Relaxed structures from a DFT study of these cases:
- the reaction Ca* + 2 F* + Sn(acac)2(g) → Ca vacancy + CaF(acac)(g) + SnF(acac)(g) at a top Ca atom (originally bonded to 7 F) on CaF2(111)
- the reaction Ca(acac)* + F* → Ca vacancy + CaF(acac)(g) at a top Ca atom (originally bonded to 7 F) on CaF2(111)
- the reaction Ca* + 2 F* → Ca vacancy + CaF2(g) at a top Ca atom (originally bonded to 7 F) on CaF2(111)
- the reaction Ca* + F* + Hacac(g) → Ca(acac)* + HF(g) at a top Ca atom (originally bonded to 7 F) on CaF2(111)
- a top Ca atom (originally bonded to 7 F) carrying 1 acac (the surface has 1 F fewer) on CaF2(111)
- the etch reaction CaF2(s) + Hacac(g) → CaF(acac)(g) + HF(g) of bulk CaF2 (Fm-3m)
- the reaction Ca* + F* + Sn(acac)2(g) → Ca(acac)* + SnF(acac)(g) at a top Ca atom (originally bonded to 7 F) on CaF2(111)
- the reaction Ca* + 2 F* + Hacac(g) → Ca vacancy + CaF(acac)(g) + HF(g) at a top Ca atom (originally bonded to 7 F) on CaF2(111)

They can include metastable forms and reference structures, such as a clean host or a free molecule. Learned potentials proposed many of the starting structures, and made any amorphous part.

A slab (C5Ca36F71H7O2), relaxed in r2SCAN+rVV10 with the first 24 atoms held:
121
Lattice="13.2681 0 0 6.634 11.4905 0 0 0 27.5" pbc="T T F"
F -0.001 0 6.001
F 6.634 0 6
F 3.317 1.915 6
F 9.951 1.915 6.001
F 6.633 3.83 6
F 13.267 3.83 6.002
F 3.317 5.744 6
F 9.951 5.745 6
F 6.634 7.66 6.001
F 13.268 7.66 6.001
F 9.951 9.575 6.001
F 16.585 9.576 6.001
Ca 2.211 -0.001 6.802
Ca 8.845 0 6.802
Ca 5.528 1.914 6.802
Ca 12.162 1.915 6.802
Ca 2.211 3.83 6.802
Ca 8.845 3.83 6.802
Ca 5.528 5.745 6.802
Ca 12.162 5.745 6.802
Ca 8.845 7.66 6.802
Ca 15.479 7.66 6.802
Ca 5.528 9.575 6.802
Ca 12.162 9.575 6.802
F 11.054 0 7.588
F 1.106 1.913 7.588
F 7.741 1.92 7.591
F 4.424 3.829 7.589
F 11.056 3.829 7.586
F 7.74 5.747 7.588
F 14.375 5.743 7.597
F 4.423 7.659 7.586
F 11.063 7.664 7.601
F 7.734 9.576 7.591
F 14.366 9.571 7.601
F 11.058 11.488 7.594
F 2.214 -0.001 9.133
F 5.527 1.912 9.133
F 12.16 1.913 9.131
F 2.215 3.822 9.137
F 8.853 3.844 9.136
F 5.531 5.746 9.131
F 12.16 5.744 9.134
F 8.861 7.664 9.131
F 15.481 7.662 9.135
F 12.159 9.579 9.149
F 18.779 9.575 9.136
F 15.467 11.479 9.131
Ca 7.741 1.918 9.912
Ca 14.371 1.913 9.915
Ca 4.425 3.831 9.915
Ca 11.059 3.831 9.917
Ca 14.371 5.75 9.94
Ca 7.748 5.756 9.915
Ca 17.688 7.658 9.917
Ca 7.736 9.575 9.913
Ca 11.059 11.486 9.925
Ca 17.676 11.488 9.915
Ca 11.083 7.668 9.952
Ca 14.353 9.556 9.952
F 6.638 0.012 10.72
F 3.326 1.899 10.717
F 9.938 1.902 10.69
F 6.64 3.835 10.698
F 13.269 3.827 10.706
F 3.319 5.742 10.706
F 9.971 5.779 10.734
F 13.278 7.642 10.732
F 6.651 7.665 10.69
F 9.938 9.577 10.72
F 16.546 9.575 10.734
F 19.894 11.487 10.698
F 11.049 0.005 12.242
F 1.103 1.903 12.24
F 7.742 1.933 12.249
F 4.434 3.825 12.24
F 11.03 3.788 12.217
F 7.738 5.754 12.242
F 4.472 7.661 12.217
F 7.722 9.581 12.249
F 14.39 5.717 12.282
F 11.111 7.757 12.335
F 14.262 9.576 12.336
F 11.08 11.449 12.282
Ca 6.657 0.048 13.041
Ca 13.242 0.004 13.028
Ca 3.314 1.919 13.028
Ca 9.952 1.923 13.033
Ca 13.265 3.812 13.036
Ca 6.643 3.853 13.028
Ca 3.334 5.738 13.037
Ca 9.951 5.747 13.041
Ca 6.625 7.662 13.032
Ca 9.896 9.579 13.042
Ca 16.582 9.576 13.041
Ca 13.309 7.588 13.212
F 2.177 0.007 13.831
F 8.847 0.018 13.836
F 5.538 1.947 13.832
F 12.157 1.905 13.844
F 2.231 3.796 13.838
F 8.842 3.84 13.842
F 12.093 5.635 13.751
F 5.539 5.744 13.844
F 8.83 7.668 13.836
F 15.609 7.665 13.751
F 18.788 9.583 13.842
O 12.086 9.706 14.349
O 13.434 7.374 15.482
H 5.086 0.591 15.563
C 11.949 9.944 15.625
H 10.206 11.202 15.567
C 11.215 11.21 15.99
C 13.121 7.921 16.551
C 12.409 9.152 16.657
H 11.141 11.343 17.067
H 14.036 6.32 17.636
H 12.208 9.503 17.661
C 13.514 7.25 17.846
H 14.159 7.908 18.432
H 12.629 7.047 18.453

A slab (C5Ca36F71H7O2), relaxed in r2SCAN+rVV10 with the first 24 atoms held:
121
Lattice="13.2681 0 0 6.634 11.4905 0 0 0 27.5" pbc="T T F"
F -0.001 0 6.001
F 6.634 0 6
F 3.317 1.915 6
F 9.951 1.915 6.001
F 6.633 3.83 6
F 13.267 3.83 6.002
F 3.317 5.744 6
F 9.951 5.745 6
F 6.634 7.66 6.001
F 13.268 7.66 6.001
F 9.951 9.575 6.001
F 16.585 9.576 6.001
Ca 2.211 -0.001 6.802
Ca 8.845 0 6.802
Ca 5.528 1.914 6.802
Ca 12.162 1.915 6.802
Ca 2.211 3.83 6.802
Ca 8.845 3.83 6.802
Ca 5.528 5.745 6.802
Ca 12.162 5.745 6.802
Ca 8.845 7.66 6.802
Ca 15.479 7.66 6.802
Ca 5.528 9.575 6.802
Ca 12.162 9.575 6.802
F 11.051 0 7.591
F 1.107 1.913 7.594
F 7.737 1.915 7.588
F 4.425 3.834 7.591
F 11.056 3.828 7.589
F 7.739 5.744 7.586
F 14.375 5.744 7.588
F 4.423 7.662 7.588
F 11.058 7.658 7.597
F 7.747 9.579 7.601
F 14.374 9.575 7.586
F 11.049 11.486 7.601
F 2.209 0.004 9.149
F 8.828 0 9.137
F 5.516 1.903 9.131
F 12.165 1.914 9.133
F 2.21 3.827 9.133
F 8.842 3.828 9.131
F 12.167 5.737 9.137
F 5.536 5.759 9.137
F 8.843 7.659 9.135
F 15.482 7.662 9.131
F 5.544 9.579 9.131
F 12.164 9.576 9.135
Ca 11.053 -0.001 9.913
Ca 1.108 1.91 9.925
Ca 7.725 1.912 9.915
Ca 4.424 3.833 9.913
Ca 11.054 3.828 9.915
Ca 7.742 5.746 9.917
Ca 14.376 5.746 9.915
Ca 4.431 7.671 9.915
Ca 11.054 7.665 9.94
Ca 14.371 9.573 9.917
Ca 7.765 9.583 9.953
Ca 11.036 11.472 9.952
F 6.594 -0.001 10.735
F 13.255 0.001 10.72
F 3.322 1.927 10.72
F 9.942 1.912 10.698
F 6.621 3.817 10.69
F 13.277 3.814 10.717
F 9.952 5.741 10.706
F 3.323 5.751 10.698
F 6.654 7.694 10.735
F 13.27 7.657 10.706
F 9.962 9.556 10.732
F 16.602 9.58 10.69
F 11.039 0.006 12.25
F 7.731 1.92 12.242
F 4.425 3.848 12.25
F 11.055 3.818 12.24
F 7.713 5.703 12.217
F 14.385 5.74 12.24
F 17.69 7.669 12.242
F 14.423 9.577 12.217
F 4.31 0 12.336
F 1.128 1.875 12.28
F 11.073 7.632 12.281
F 7.795 9.672 12.336
Ca 6.631 0.001 13.041
Ca 13.215 0.004 13.043
Ca 9.925 1.918 13.028
Ca 3.339 1.962 13.043
Ca 6.635 3.838 13.032
Ca 13.265 3.835 13.028
Ca 9.947 5.726 13.036
Ca 16.594 5.768 13.028
Ca 6.634 7.663 13.041
Ca 13.285 7.653 13.036
Ca 16.577 9.578 13.032
Ca 9.994 9.501 13.21
F 8.838 0.008 13.843
F 5.529 1.931 13.836
F 12.128 1.923 13.831
F 8.84 3.82 13.844
F 15.489 3.863 13.832
F 12.182 5.711 13.838
F 5.524 5.755 13.843
F 8.777 7.55 13.751
F 15.49 7.659 13.843
F 12.291 9.579 13.751
F 18.781 9.583 13.836
O 2.13 0.141 14.35
O 10.11 9.298 15.479
C 1.992 0.377 15.627
H 13.519 1.637 15.569
H 1.767 2.514 15.569
C 1.26 1.643 15.994
C 9.797 9.843 16.549
C 9.086 11.073 16.658
H 1.184 1.773 17.071
H 10.684 8.224 17.63
H 8.884 11.423 17.662
C 10.194 9.171 17.842
H 10.874 9.814 18.406
H 9.319 9.002 18.472

A slab (C5Ca36F71H7O2), relaxed in r2SCAN+rVV10 with the first 24 atoms held:
121
Lattice="13.2681 0 0 6.634 11.4905 0 0 0 27.5" pbc="T T F"
F -0.001 0 6.001
F 6.634 0 6
F 3.317 1.915 6
F 9.951 1.915 6.001
F 6.633 3.83 6
F 13.267 3.83 6.002
F 3.317 5.744 6
F 9.951 5.745 6
F 6.634 7.66 6.001
F 13.268 7.66 6.001
F 9.951 9.575 6.001
F 16.585 9.576 6.001
Ca 2.211 -0.001 6.802
Ca 8.845 0 6.802
Ca 5.528 1.914 6.802
Ca 12.162 1.915 6.802
Ca 2.211 3.83 6.802
Ca 8.845 3.83 6.802
Ca 5.528 5.745 6.802
Ca 12.162 5.745 6.802
Ca 8.845 7.66 6.802
Ca 15.479 7.66 6.802
Ca 5.528 9.575 6.802
Ca 12.162 9.575 6.802
F 11.054 0 7.588
F 1.106 1.913 7.588
F 7.741 1.92 7.591
F 4.424 3.829 7.589
F 11.056 3.829 7.586
F 7.74 5.747 7.588
F 14.375 5.743 7.597
F 4.423 7.659 7.586
F 11.063 7.664 7.601
F 7.734 9.576 7.591
F 14.366 9.571 7.601
F 11.058 11.488 7.594
F 2.215 -0.001 9.133
F 5.527 1.911 9.133
F 12.16 1.913 9.131
F 2.216 3.822 9.137
F 8.853 3.845 9.136
F 5.531 5.746 9.13
F 12.16 5.744 9.134
F 8.861 7.664 9.131
F 15.481 7.662 9.134
F 12.159 9.58 9.15
F 18.779 9.575 9.137
F 15.467 11.479 9.131
Ca 7.741 1.918 9.912
Ca 14.371 1.914 9.916
Ca 4.425 3.831 9.915
Ca 11.059 3.831 9.916
Ca 14.371 5.75 9.94
Ca 7.748 5.756 9.915
Ca 17.688 7.658 9.917
Ca 7.736 9.574 9.913
Ca 11.059 11.486 9.925
Ca 17.676 11.488 9.915
Ca 11.082 7.668 9.952
Ca 14.353 9.556 9.952
F 6.638 0.012 10.72
F 3.326 1.899 10.717
F 9.938 1.902 10.689
F 6.64 3.835 10.698
F 13.269 3.827 10.706
F 3.319 5.742 10.705
F 9.971 5.779 10.734
F 13.278 7.641 10.731
F 6.651 7.664 10.69
F 9.938 9.577 10.72
F 16.545 9.575 10.735
F 19.894 11.487 10.698
F 11.049 0.005 12.242
F 1.104 1.903 12.239
F 7.742 1.932 12.25
F 4.434 3.825 12.24
F 11.03 3.788 12.217
F 7.739 5.754 12.242
F 4.472 7.661 12.217
F 7.722 9.581 12.25
F 14.389 5.718 12.282
F 11.112 7.757 12.335
F 14.261 9.576 12.336
F 11.08 11.45 12.281
Ca 6.657 0.047 13.042
Ca 13.242 0.003 13.028
Ca 3.314 1.919 13.028
Ca 9.952 1.922 13.033
Ca 13.265 3.812 13.036
Ca 6.643 3.853 13.028
Ca 3.335 5.738 13.037
Ca 9.951 5.747 13.041
Ca 6.625 7.662 13.032
Ca 9.898 9.579 13.042
Ca 16.583 9.576 13.041
Ca 13.309 7.588 13.212
F 2.177 0.007 13.831
F 8.846 0.017 13.836
F 5.538 1.947 13.832
F 12.158 1.905 13.843
F 2.231 3.796 13.838
F 8.842 3.84 13.842
F 12.093 5.635 13.75
F 5.539 5.743 13.844
F 8.83 7.668 13.836
F 15.609 7.664 13.751
F 18.788 9.583 13.842
O 12.084 9.71 14.35
O 13.431 7.376 15.481
H 5.089 0.594 15.569
C 11.947 9.947 15.627
H 10.207 11.208 15.569
C 11.215 11.213 15.993
C 13.116 7.922 16.551
C 12.407 9.153 16.658
H 11.14 11.343 17.07
H 14.072 6.343 17.634
H 12.205 9.503 17.662
C 13.5 7.243 17.844
H 12.604 6.982 18.412
H 14.088 7.917 18.471

A slab (C5Ca36F71H7O2), relaxed in r2SCAN+rVV10 with the first 24 atoms held:
121
Lattice="13.2681 0 0 6.634 11.4905 0 0 0 27.5" pbc="T T F"
F -0.001 0 6.001
F 6.634 0 6
F 3.317 1.915 6
F 9.951 1.915 6.001
F 6.633 3.83 6
F 13.267 3.83 6.002
F 3.317 5.744 6
F 9.951 5.745 6
F 6.634 7.66 6.001
F 13.268 7.66 6.001
F 9.951 9.575 6.001
F 16.585 9.576 6.001
Ca 2.211 -0.001 6.802
Ca 8.845 0 6.802
Ca 5.528 1.914 6.802
Ca 12.162 1.915 6.802
Ca 2.211 3.83 6.802
Ca 8.845 3.83 6.802
Ca 5.528 5.745 6.802
Ca 12.162 5.745 6.802
Ca 8.845 7.66 6.802
Ca 15.479 7.66 6.802
Ca 5.528 9.575 6.802
Ca 12.162 9.575 6.802
F 11.052 0 7.591
F 1.107 1.913 7.594
F 7.737 1.915 7.588
F 4.424 3.834 7.591
F 11.056 3.828 7.589
F 7.739 5.743 7.586
F 14.375 5.744 7.588
F 4.423 7.662 7.588
F 11.058 7.658 7.597
F 7.746 9.579 7.601
F 14.375 9.574 7.586
F 11.049 11.486 7.601
F 2.208 0.004 9.149
F 8.829 0 9.136
F 5.516 1.903 9.132
F 12.165 1.914 9.133
F 2.21 3.827 9.133
F 8.843 3.828 9.131
F 12.167 5.737 9.138
F 5.536 5.759 9.136
F 8.843 7.658 9.134
F 15.482 7.661 9.131
F 5.544 9.58 9.132
F 12.164 9.576 9.134
Ca 11.052 -0.001 9.912
Ca 1.108 1.91 9.925
Ca 7.725 1.912 9.915
Ca 4.425 3.833 9.912
Ca 11.054 3.828 9.916
Ca 7.742 5.746 9.917
Ca 14.376 5.746 9.916
Ca 4.431 7.671 9.915
Ca 11.054 7.665 9.94
Ca 14.371 9.573 9.917
Ca 7.766 9.582 9.952
Ca 11.037 11.471 9.952
F 6.596 -0.001 10.733
F 13.255 0.002 10.72
F 3.32 1.927 10.72
F 9.943 1.912 10.698
F 6.621 3.817 10.689
F 13.277 3.813 10.718
F 9.952 5.741 10.706
F 3.323 5.75 10.699
F 6.653 7.693 10.733
F 13.27 7.657 10.706
F 9.961 9.557 10.73
F 16.602 9.58 10.69
F 11.04 0.005 12.249
F 7.732 1.92 12.242
F 4.426 3.847 12.249
F 11.055 3.818 12.24
F 7.713 5.702 12.216
F 14.384 5.74 12.241
F 17.689 7.669 12.242
F 14.423 9.576 12.217
F 4.313 0.001 12.333
F 1.129 1.871 12.286
F 11.073 7.633 12.282
F 7.794 9.673 12.334
Ca 6.633 0.001 13.04
Ca 13.213 0.002 13.038
Ca 9.925 1.919 13.027
Ca 3.341 1.961 13.041
Ca 6.636 3.838 13.032
Ca 13.265 3.834 13.028
Ca 9.948 5.728 13.036
Ca 16.594 5.768 13.028
Ca 6.634 7.662 13.04
Ca 13.284 7.654 13.036
Ca 16.576 9.577 13.032
Ca 9.993 9.505 13.216
F 8.775 7.55 13.748
F 8.839 0.007 13.842
F 5.53 1.932 13.836
F 12.129 1.922 13.833
F 8.84 3.819 13.844
F 15.49 3.862 13.832
F 12.181 5.71 13.838
F 5.525 5.755 13.842
F 15.49 7.659 13.844
F 12.292 9.58 13.752
F 18.781 9.582 13.836
O 2.153 0.122 14.35
H 13.548 1.646 15.545
O 10.115 9.271 15.486
C 1.995 0.35 15.625
H 1.813 2.491 15.585
C 1.279 1.626 15.989
C 9.767 9.799 16.554
C 9.054 11.029 16.658
H 1.185 1.748 17.066
H 10.704 8.213 17.642
H 8.833 11.37 17.661
C 10.114 9.103 17.848
H 9.201 8.821 18.377
H 10.67 9.773 18.508

A molecule (C5CaFH7O2), relaxed in r2SCAN+rVV10:
16
C5CaFH7O2
Ca -1.161 2.369 -1.294
F -1.775 4.03 -2.218
O -0.596 0.283 -1.781
C -0.088 -0.641 -1.073
C 0.161 -1.949 -1.771
C 0.246 -0.525 0.287
C 0.075 0.618 1.087
C 0.488 0.561 2.532
O -0.408 1.723 0.688
H 0.814 -1.775 -2.629
H -0.784 -2.325 -2.168
H 0.606 -2.701 -1.123
H 0.673 -1.396 0.763
H 1.228 1.341 2.721
H 0.896 -0.405 2.821
H -0.377 0.792 3.157
